Crystal record: BaPdPt2O6 (Cmmm)

BaPdPt2O6 was modelled from SrPdPt2O6 (Cmmm; itself a constructed crystal) by replacing Sr by Ba.

How was it computed?
Structure relaxed by r2SCAN in the program VASP. Relaxed separately: PBEsol (Quantum ESPRESSO) and the machine-learned potential MACE-MPA-0.

Computing times, on virtual CPUs of a shared Intel Xeon server
Method | k-points | One run
r2SCAN (VASP) | 5×5×10 | not given
PBEsol (Quantum ESPRESSO) | 5×5×10 | 2.5 min on 6 CPUs
SCAN+rVV10 (VASP) | 5×5×10 | not given
MACE-MPA-0 | n/a | under 1 s on 1 CPU
PBEsol+DMFT (w2dynamics) | 10×6×6 | not given
One run is the wall time to compute the 10-atom cell from scratch, at fixed geometry with those k-points, plus any analysis of its bands, orbitals and charges, which differs between methods. DMFT's k-points and times are for primitive cells, which can have fewer atoms, and one run covers its bands and all the iterations of its loop.

The density of states is a broadened average over interpolated bands, and can be 20% or more from the value at the Fermi level itself.

Where are the atoms?
The crystal is orthorhombic (Cmmm). Its primitive cell in JSON:
{"lattice_angstrom": [[3.7332, -5.3412, 0.0], [3.7332, 5.3412, 0.0], [0.0, 0.0, 3.2507]], "species": ["O", "O", "O", "O", "O", "O", "Ba", "Pd", "Pt", "Pt"], "fractional": [[0.8171, 0.1829, 0.5], [0.1829, 0.8171, 0.5], [0.8317, 0.5615, 0.0], [0.1683, 0.4385, 0.0], [0.5615, 0.8317, 0.0], [0.4385, 0.1683, 0.0], [0.0, 0.0, 0.0], [0.5, 0.5, 0.0], [0.0, 0.5, 0.5], [0.5, 0.0, 0.5]]}

What does the calculation predict?
Property | r2SCAN | PBEsol | MACE-MPA-0
Formation energy (eV/atom) | −1.109 | −0.992 | −1.081
Volume per atom (Å³) | 12.96 | 12.83 | 13.39
Bulk modulus (GPa) | 183 | 183 | 138
Density of states at E_F (states/eV per atom) | 0.21 | 0.30 | n/a
Shear modulus (GPa) | 53 | 51 | 48
Debye temperature from elasticity (K) | 340 | 333 | 326

It has no band gap in r2SCAN, and the states at the Fermi level are mainly Pt d and O p. Dynamical mean-field theory (PBEsol+DMFT in w2dynamics; U = 5.2 eV and J = 0.7 eV on Pd d; a static U of 8 eV on O p) describes the paramagnet at 600 K. Such results depend on U and J, and some true Mott insulators stay metals. The paramagnet is a semimetal, or has a gap too narrow to survive at this temperature. It has no large unscreened d moment.

What is known of its stability?
At 0 K, MACE-MPA-0 finds no imaginary vibration in a supercell of 20 atoms.